Relaxed structures: Fm-3m NiSi2(110) on I-42d CdGeAs2(100)

6 cells of NiSi2(110) on 2 of CdGeAs2(100), with [001] along [001]; the film is strained by +4.8% and +4.5% in the plane and −3.1% along its normal. The learned potential PET-MAD placed the film on the substrate, for up to three pairs of terminations. DFT then relaxed up to 6 Å on each side of the interface, with the rest of the substrate held and the rest of the film rigid, and the same atoms of each slab alone.

The interface (64 As, 32 Cd, 32 Ge, 42 Ni and 84 Si atoms), relaxed in r2SCAN+rVV10:
254
Lattice="0 11.2657 0 -11.92 0 0 0 0 50.4" pbc="T T F"
As -7.054 0.452 7.265
As -1.094 0.452 7.265
As -11.176 10.051 7.473
As -5.216 10.051 7.473
Ge -8.968 11.015 8.819
Ge -3.008 11.015 8.819
Ge -6.465 8.421 8.922
Ge -0.505 8.421 8.922
Cd -6.384 2.296 9
Cd -0.424 2.296 9
Cd -8.351 6.512 9.108
Cd -2.391 6.512 9.108
As -10.137 1.492 10.137
As -4.177 1.492 10.137
As -10.712 7.091 10.144
As -4.752 7.091 10.144
As -7.474 4.28 10.357
As -1.514 4.28 10.357
As -7.612 9.88 10.483
As -1.652 9.88 10.483
Cd -11.797 0.12 11.729
Cd -5.838 0.12 11.729
Ge -8.937 2.848 11.742
Ge -2.977 2.848 11.742
Ge -11.874 5.62 11.717
Ge -5.914 5.62 11.717
Cd -9.107 8.306 11.852
Cd -3.147 8.306 11.852
As -10.43 4.225 13.074
As -4.47 4.225 13.074
As -7.621 1.408 13.245
As -1.661 1.408 13.245
As -7.279 7.041 13.245
As -1.319 7.041 13.245
As -10.43 9.857 13.416
As -4.47 9.857 13.416
Ge -8.94 0 14.735
Ge -2.98 0 14.735
Cd -5.96 2.816 14.735
Cd 0 2.816 14.735
Cd -8.94 5.633 14.735
Cd -2.98 5.633 14.735
Ge -5.96 8.449 14.735
Ge 0 8.449 14.735
As -7.45 9.857 16.054
As -1.49 9.857 16.054
As -10.259 1.408 16.225
As -4.299 1.408 16.225
As -10.601 7.041 16.225
As -4.641 7.041 16.225
As -7.45 4.225 16.396
As -1.49 4.225 16.396
Cd -5.96 0 17.715
Cd 0 0 17.715
Ge -8.94 2.816 17.715
Ge -2.98 2.816 17.715
Ge -5.96 5.633 17.715
Ge 0 5.633 17.715
Cd -8.94 8.449 17.715
Cd -2.98 8.449 17.715
As -10.43 4.225 19.034
As -4.47 4.225 19.034
As -7.621 1.408 19.205
As -1.661 1.408 19.205
As -7.279 7.041 19.205
As -1.319 7.041 19.205
As -10.43 9.857 19.376
As -4.47 9.857 19.376
Ge -8.94 0 20.695
Ge -2.98 0 20.695
Cd -5.96 2.816 20.695
Cd 0 2.816 20.695
Cd -8.94 5.633 20.695
Cd -2.98 5.633 20.695
Ge -5.96 8.449 20.695
Ge 0 8.449 20.695
As -7.45 9.857 22.014
As -1.49 9.857 22.014
As -10.259 1.408 22.185
As -4.299 1.408 22.185
As -10.601 7.041 22.185
As -4.641 7.041 22.185
As -7.45 4.225 22.356
As -1.49 4.225 22.356
Cd -5.96 0 23.675
Cd 0 0 23.675
Ge -8.94 2.816 23.675
Ge -2.98 2.816 23.675
Ge -5.96 5.633 23.675
Ge 0 5.633 23.675
Cd -8.94 8.449 23.675
Cd -2.98 8.449 23.675
As -10.43 4.225 24.994
As -4.47 4.225 24.994
As -7.621 1.408 25.165
As -1.661 1.408 25.165
As -7.279 7.041 25.165
As -1.319 7.041 25.165
As -10.43 9.857 25.336
As -4.47 9.857 25.336
Cd -11.704 2.643 26.636
Cd -3.183 5.836 26.623
Ge -0.019 8.485 26.611
Ge -2.938 11.183 26.573
Ge -8.94 0.001 26.691
Cd -5.924 2.794 26.71
Cd -8.86 5.578 26.699
Ge -6.009 8.517 26.684
As -1.654 4.069 27.804
As -7.599 9.766 28.046
As -1.409 9.948 28.013
As -4.227 1.22 28.079
As -10.61 7.128 28.075
As -10.02 1.451 28.328
As -4.684 7.223 28.281
As -7.305 4.313 28.451
Ge -0.228 5.51 29.031
Ge -2.352 2.273 29.304
Cd -0.253 0.584 29.63
Cd -3.193 8.905 29.701
Cd -5.88 11.055 29.672
Ge -6.174 6.024 29.864
Ge -8.457 2.772 30.031
Cd -10.516 8.741 30.196
As -10.521 4.292 30.429
As -7.908 8.011 30.461
As -4.321 2.772 30.647
As -1.499 6.861 30.593
Si -7.799 1.012 32.009
Si -3.847 9.794 32.074
Si -7.888 4.176 32.183
Ni -5.884 5.507 32.238
Si -3.864 6.718 32.213
Si -7.726 9.721 32.205
Si -11.772 1.003 32.254
Si -3.889 1.059 32.274
Si -11.879 4.119 32.337
Si -11.775 9.758 32.27
Ni -9.746 10.989 32.328
Ni -5.831 11.023 32.326
Ni -1.852 11.033 32.331
Si -3.881 4.22 32.395
Ni -9.903 5.49 32.393
Si -11.854 6.732 32.37
Si -7.909 6.69 32.389
Ni -1.903 5.396 32.456
Si -9.779 1.257 33.979
Si -5.852 1.272 34.002
Si -1.888 1.278 34.009
Ni -11.799 2.563 34.031
Ni -7.836 2.605 33.964
Si -9.834 3.921 34.037
Si -5.868 3.959 33.976
Si -5.886 6.917 34.031
Ni -3.889 8.243 34.012
Si -9.832 9.548 34.047
Si -5.88 9.553 34.023
Si -1.933 9.558 34.017
Ni -3.884 2.597 34.13
Si -1.911 3.87 34.099
Si -9.836 6.938 34.114
Si -1.9 6.933 34.119
Ni -7.867 8.249 34.139
Ni -11.847 8.258 34.097
Si -7.831 1.159 35.822
Si -7.845 4.044 35.838
Si -3.877 6.773 35.847
Si -3.875 9.695 35.849
Si -11.812 1.135 35.862
Si -3.892 1.124 35.881
Si -11.805 4.035 35.863
Si -3.886 4.066 35.895
Ni -9.829 5.403 35.894
Ni -5.863 5.41 35.86
Ni -1.886 5.399 35.901
Si -11.831 6.764 35.883
Si -7.842 6.751 35.896
Si -11.82 9.722 35.878
Si -7.839 9.722 35.889
Ni -5.861 11.046 35.872
Ni -9.823 11.063 35.859
Ni -1.896 11.055 35.856
Si -9.832 1.248 37.703
Si -5.859 1.248 37.703
Si -1.886 1.248 37.703
Ni -11.819 2.597 37.703
Ni -7.846 2.597 37.703
Ni -3.872 2.597 37.703
Si -9.833 3.949 37.703
Si -5.86 3.949 37.703
Si -1.886 3.949 37.703
Si -9.832 6.88 37.703
Si -5.859 6.88 37.703
Si -1.886 6.88 37.703
Ni -11.819 8.23 37.703
Ni -7.846 8.23 37.703
Ni -3.872 8.23 37.703
Si -9.833 9.582 37.703
Si -5.86 9.582 37.703
Si -1.886 9.582 37.703
Si -11.819 1.107 39.512
Si -7.845 1.107 39.512
Si -3.872 1.107 39.512
Si -11.818 4.093 39.51
Si -7.845 4.093 39.51
Si -3.872 4.093 39.51
Ni -9.832 5.416 39.525
Ni -5.859 5.416 39.525
Ni -1.885 5.416 39.525
Si -11.819 6.739 39.512
Si -7.845 6.739 39.512
Si -3.872 6.739 39.512
Si -11.818 9.726 39.51
Si -7.845 9.726 39.51
Si -3.872 9.726 39.51
Ni -9.832 11.049 39.525
Ni -5.859 11.049 39.525
Ni -1.885 11.049 39.525
Ni -11.816 2.602 41.242
Ni -7.843 2.602 41.242
Ni -3.869 2.602 41.242
Ni -11.816 8.235 41.242
Ni -7.843 8.235 41.242
Ni -3.869 8.235 41.242
Si -9.828 1.28 41.371
Si -5.855 1.28 41.371
Si -1.881 1.28 41.371
Si -9.83 3.923 41.373
Si -5.857 3.923 41.373
Si -1.883 3.923 41.373
Si -9.828 6.913 41.371
Si -5.855 6.913 41.371
Si -1.881 6.913 41.371
Si -9.83 9.556 41.373
Si -5.857 9.556 41.373
Si -1.883 9.556 41.373
Ni -9.827 5.421 43.052
Ni -5.853 5.421 43.052
Ni -1.88 5.421 43.052
Ni -9.827 11.054 43.052
Ni -5.853 11.054 43.052
Ni -1.88 11.054 43.052
Si -11.814 1.183 43.192
Si -7.84 1.183 43.192
Si -3.867 1.183 43.192
Si -11.813 4.024 43.194
Si -7.84 4.024 43.194
Si -3.866 4.024 43.194
Si -11.814 6.816 43.192
Si -7.84 6.816 43.192
Si -3.867 6.816 43.192
Si -11.813 9.657 43.194
Si -7.84 9.657 43.194
Si -3.866 9.657 43.194

The strained slab of Fm-3m NiSi2(110) alone (42 Ni and 84 Si atoms), relaxed in r2SCAN+rVV10:
126
Lattice="0 11.2657 0 -11.92 0 0 0 0 24" pbc="T T F"
Si -11.806 0.874 6.475
Si -7.833 0.874 6.475
Si -3.859 0.874 6.476
Si -11.807 4.339 6.476
Si -7.834 4.339 6.476
Si -3.86 4.339 6.476
Si -11.807 6.948 6.561
Si -7.834 6.948 6.561
Si -3.86 6.948 6.561
Si -11.806 9.531 6.562
Si -7.833 9.531 6.562
Si -3.86 9.531 6.562
Ni -9.82 5.627 6.659
Ni -5.847 5.627 6.659
Ni -1.873 5.626 6.659
Ni -9.819 10.853 6.658
Ni -5.846 10.853 6.658
Ni -1.873 10.853 6.658
Si -9.82 1.254 8.221
Si -5.847 1.254 8.221
Si -1.873 1.253 8.221
Si -9.821 3.96 8.221
Si -5.847 3.96 8.221
Si -1.874 3.96 8.221
Ni -11.807 2.606 8.269
Ni -7.834 2.606 8.269
Ni -3.86 2.606 8.269
Si -9.82 6.954 8.415
Si -5.847 6.954 8.415
Si -1.874 6.954 8.415
Si -9.82 9.526 8.415
Si -5.847 9.525 8.415
Si -1.874 9.525 8.415
Ni -11.807 8.24 8.575
Ni -7.834 8.24 8.575
Ni -3.86 8.24 8.575
Si -11.808 1.198 10.115
Si -7.834 1.198 10.115
Si -3.861 1.198 10.115
Si -11.808 4.016 10.115
Si -7.834 4.016 10.115
Si -3.861 4.016 10.115
Ni -9.821 5.373 10.177
Ni -5.848 5.373 10.177
Ni -1.874 5.373 10.177
Si -11.808 6.691 10.224
Si -7.834 6.691 10.224
Si -3.861 6.691 10.224
Si -11.808 9.788 10.224
Si -7.834 9.788 10.224
Si -3.861 9.788 10.224
Ni -9.821 11.106 10.177
Ni -5.848 11.106 10.177
Ni -1.874 11.106 10.177
Si -9.821 1.256 12.005
Si -5.848 1.256 12.005
Si -1.875 1.256 12.005
Ni -11.808 2.606 12.005
Ni -7.835 2.606 12.005
Ni -3.861 2.606 12.005
Si -9.822 3.958 12.005
Si -5.849 3.958 12.005
Si -1.875 3.958 12.005
Si -9.821 6.889 12.005
Si -5.848 6.889 12.005
Si -1.875 6.889 12.005
Ni -11.808 8.239 12.005
Ni -7.835 8.239 12.005
Ni -3.861 8.239 12.005
Si -9.822 9.59 12.005
Si -5.849 9.59 12.005
Si -1.875 9.59 12.005
Si -11.808 1.115 13.814
Si -7.834 1.115 13.814
Si -3.861 1.115 13.814
Si -11.807 4.102 13.812
Si -7.834 4.102 13.812
Si -3.861 4.102 13.812
Ni -9.821 5.425 13.826
Ni -5.848 5.425 13.826
Ni -1.874 5.425 13.826
Si -11.808 6.748 13.814
Si -7.834 6.748 13.814
Si -3.861 6.748 13.814
Si -11.807 9.735 13.812
Si -7.834 9.735 13.812
Si -3.861 9.735 13.812
Ni -9.821 11.058 13.826
Ni -5.848 11.058 13.826
Ni -1.874 11.058 13.826
Ni -11.805 2.611 15.544
Ni -7.832 2.611 15.544
Ni -3.858 2.611 15.544
Ni -11.805 8.243 15.544
Ni -7.832 8.243 15.544
Ni -3.858 8.243 15.544
Si -9.817 1.289 15.672
Si -5.844 1.289 15.672
Si -1.87 1.289 15.672
Si -9.819 3.932 15.675
Si -5.846 3.932 15.675
Si -1.873 3.932 15.675
Si -9.817 6.922 15.672
Si -5.844 6.922 15.672
Si -1.87 6.922 15.672
Si -9.819 9.565 15.675
Si -5.846 9.565 15.675
Si -1.873 9.565 15.675
Ni -9.816 5.43 17.354
Ni -5.842 5.43 17.354
Ni -1.869 5.43 17.354
Ni -9.816 11.063 17.354
Ni -5.842 11.063 17.354
Ni -1.869 11.063 17.354
Si -11.803 1.192 17.493
Si -7.829 1.192 17.493
Si -3.856 1.192 17.493
Si -11.802 4.033 17.495
Si -7.829 4.033 17.495
Si -3.855 4.033 17.495
Si -11.803 6.825 17.493
Si -7.829 6.825 17.493
Si -3.856 6.825 17.493
Si -11.802 9.666 17.495
Si -7.829 9.666 17.495
Si -3.855 9.666 17.495

The interface (64 As, 32 Cd, 32 Ge, 42 Ni and 84 Si atoms), relaxed in r2SCAN+rVV10:
254
Lattice="0 11.2657 0 -11.92 0 0 0 0 50.4" pbc="T T F"
Ge -9.542 1.925 7.228
Ge -3.582 1.925 7.228
Cd -8.89 8.522 8.575
Cd -2.93 8.522 8.575
As -6.963 6.931 8.797
As -1.003 6.931 8.797
As -9.697 3.547 8.953
As -3.737 3.547 8.953
As -7.97 1.732 9.111
As -2.01 1.732 9.111
As -10.715 10.197 9.119
As -4.755 10.197 9.119
Cd -8.752 5.803 10.413
Cd -2.792 5.803 10.413
Ge -6.031 8.477 10.432
Ge -0.071 8.477 10.432
Cd -11.816 2.871 10.459
Cd -5.856 2.871 10.459
Ge -9.02 0.016 10.561
Ge -3.06 0.016 10.561
As -7.477 9.884 11.831
As -1.517 9.884 11.831
As -10.596 7.047 11.919
As -4.636 7.047 11.919
As -10.305 1.415 12.053
As -4.345 1.415 12.053
As -7.441 4.24 12.111
As -1.481 4.24 12.111
Cd -5.96 0 13.46
Cd 0 0 13.46
Ge -8.94 2.816 13.46
Ge -2.98 2.816 13.46
Ge -5.96 5.633 13.46
Ge 0 5.633 13.46
Cd -8.94 8.449 13.46
Cd -2.98 8.449 13.46
As -10.43 4.225 14.78
As -4.47 4.225 14.78
As -7.621 1.408 14.95
As -1.661 1.408 14.95
As -7.279 7.041 14.95
As -1.319 7.041 14.95
As -10.43 9.857 15.121
As -4.47 9.857 15.121
Ge -8.94 0 16.441
Ge -2.98 0 16.441
Cd -5.96 2.816 16.441
Cd 0 2.816 16.441
Cd -8.94 5.633 16.441
Cd -2.98 5.633 16.441
Ge -5.96 8.449 16.441
Ge 0 8.449 16.441
As -7.45 9.857 17.76
As -1.49 9.857 17.76
As -10.259 1.408 17.93
As -4.299 1.408 17.93
As -10.601 7.041 17.93
As -4.641 7.041 17.93
As -7.45 4.225 18.101
As -1.49 4.225 18.101
Cd -5.96 0 19.421
Cd 0 0 19.421
Ge -8.94 2.816 19.421
Ge -2.98 2.816 19.421
Ge -5.96 5.633 19.421
Ge 0 5.633 19.421
Cd -8.94 8.449 19.421
Cd -2.98 8.449 19.421
As -10.43 4.225 20.74
As -4.47 4.225 20.74
As -7.621 1.408 20.91
As -1.661 1.408 20.91
As -7.279 7.041 20.91
As -1.319 7.041 20.91
As -10.43 9.857 21.081
As -4.47 9.857 21.081
Ge -8.94 0 22.401
Ge -2.98 0 22.401
Cd -5.96 2.816 22.401
Cd 0 2.816 22.401
Cd -8.94 5.633 22.401
Cd -2.98 5.633 22.401
Ge -5.96 8.449 22.401
Ge 0 8.449 22.401
As -7.45 9.857 23.72
As -1.49 9.857 23.72
As -10.259 1.408 23.89
As -4.299 1.408 23.89
As -10.601 7.041 23.89
As -4.641 7.041 23.89
As -7.45 4.225 24.061
As -1.49 4.225 24.061
Cd -5.96 0 25.381
Cd 0 0 25.381
Ge -8.94 2.816 25.381
Ge -2.98 2.816 25.381
Ge -5.96 5.633 25.381
Ge 0 5.633 25.381
Cd -8.94 8.449 25.381
Cd -2.98 8.449 25.381
As -10.254 4.395 26.678
As -4.544 4.194 26.772
As -7.626 1.367 26.862
As -1.648 1.401 26.888
As -7.235 7.061 26.854
As -1.298 7.053 26.923
As -10.524 9.774 26.979
As -4.478 9.889 27.011
Cd -11.771 2.89 28.137
Ge -8.969 11.097 28.227
Cd -3.092 5.772 28.341
Ge -5.896 8.477 28.372
Ge -3.024 11.234 28.405
Cd -6.136 2.869 28.535
Ge -0.037 8.507 28.479
Cd -8.621 5.647 28.602
As -7.787 9.477 29.631
As -10.002 1.474 29.747
As -4.087 1.597 29.923
As -10.577 7.078 29.931
As -8.385 3.291 30.007
As -1.521 9.96 30.022
Ge -11.537 4.841 30.07
As -4.544 7.243 30.117
As -1.958 4.231 30.245
Cd -0.862 1.211 30.345
Cd -6.113 0.119 30.355
Ge -6.67 5.975 30.507
Si -3.012 1.661 32.224
Si -10.718 1.765 32.209
Si -2.878 7.449 32.235
Si -10.838 10.071 32.166
Si -2.958 10.069 32.189
Si -6.844 1.785 32.315
Ni -0.954 2.894 32.294
Si -10.83 4.264 32.28
Si -10.866 7.569 32.263
Ni -4.894 8.752 32.265
Ni -0.96 8.757 32.306
Ni -8.763 3.148 32.37
Si -2.932 4.294 32.363
Si -6.745 4.386 32.351
Si -6.923 7.463 32.37
Ni -8.863 8.798 32.43
Si -6.884 9.975 32.413
Ni -4.867 3.067 32.52
Ni -10.838 0.326 34.045
Si -0.905 4.495 33.99
Ni -10.862 5.891 33.977
Ni -2.86 5.906 34.039
Si -8.867 7.209 34.042
Si -4.856 7.269 34.022
Si -0.896 7.25 34.021
Si -0.907 10.208 34.016
Ni -2.918 0.234 34.089
Si -4.909 1.524 34.126
Si -8.794 1.619 34.063
Si -0.934 1.577 34.107
Si -8.817 4.616 34.063
Si -4.891 4.637 34.13
Si -4.872 10.17 34.083
Si -8.895 10.267 34.109
Ni -6.864 0.227 34.198
Ni -6.846 5.942 34.169
Si -2.893 1.731 35.881
Si -10.839 1.75 35.88
Si -6.871 1.763 35.924
Ni -8.858 3.102 35.899
Ni -4.873 3.093 35.908
Ni -0.914 3.101 35.908
Si -6.874 4.441 35.92
Si -10.841 4.467 35.861
Si -2.884 4.458 35.887
Si -10.858 7.336 35.853
Si -6.87 7.393 35.932
Si -2.863 7.357 35.878
Ni -8.885 8.703 35.884
Ni -4.856 8.701 35.905
Ni -0.887 8.734 35.883
Si -6.878 10.019 35.931
Si -10.841 10.101 35.876
Si -2.876 10.055 35.894
Ni -10.832 0.272 37.729
Ni -6.858 0.272 37.729
Ni -2.885 0.272 37.729
Si -8.846 1.624 37.729
Si -4.872 1.624 37.729
Si -0.899 1.624 37.729
Si -8.845 4.556 37.729
Si -4.872 4.556 37.729
Si -0.898 4.556 37.729
Ni -10.832 5.905 37.729
Ni -6.858 5.905 37.729
Ni -2.885 5.905 37.729
Si -8.846 7.256 37.729
Si -4.872 7.256 37.729
Si -0.899 7.256 37.729
Si -8.845 10.188 37.729
Si -4.872 10.188 37.729
Si -0.898 10.188 37.729
Si -10.831 1.768 39.536
Si -6.858 1.768 39.536
Si -2.884 1.768 39.536
Si -10.831 4.414 39.538
Si -6.858 4.414 39.538
Si -2.885 4.414 39.538
Si -10.831 7.401 39.536
Si -6.858 7.401 39.536
Si -2.884 7.401 39.536
Si -10.831 10.047 39.538
Si -6.858 10.047 39.538
Si -2.885 10.047 39.538
Ni -8.845 3.091 39.551
Ni -4.872 3.091 39.551
Ni -0.898 3.091 39.551
Ni -8.845 8.724 39.551
Ni -4.872 8.724 39.551
Ni -0.898 8.724 39.551
Ni -10.829 0.277 41.268
Ni -6.855 0.277 41.268
Ni -2.882 0.277 41.268
Ni -10.829 5.91 41.268
Ni -6.855 5.91 41.268
Ni -2.882 5.91 41.268
Si -8.843 1.598 41.399
Si -4.87 1.598 41.399
Si -0.896 1.598 41.399
Si -8.841 4.588 41.397
Si -4.867 4.588 41.397
Si -0.894 4.588 41.397
Si -8.843 7.231 41.399
Si -4.87 7.231 41.399
Si -0.896 7.231 41.399
Si -8.841 10.221 41.397
Si -4.867 10.221 41.397
Si -0.894 10.221 41.397
Ni -8.839 3.096 43.079
Ni -4.866 3.096 43.079
Ni -0.893 3.096 43.079
Ni -8.839 8.729 43.079
Ni -4.866 8.729 43.079
Ni -0.893 8.729 43.079
Si -10.826 1.7 43.22
Si -6.852 1.7 43.22
Si -2.879 1.7 43.22
Si -10.826 4.491 43.218
Si -6.853 4.491 43.218
Si -2.88 4.491 43.218
Si -10.826 7.332 43.22
Si -6.852 7.332 43.22
Si -2.879 7.332 43.22
Si -10.826 10.124 43.218
Si -6.853 10.124 43.218
Si -2.88 10.124 43.218
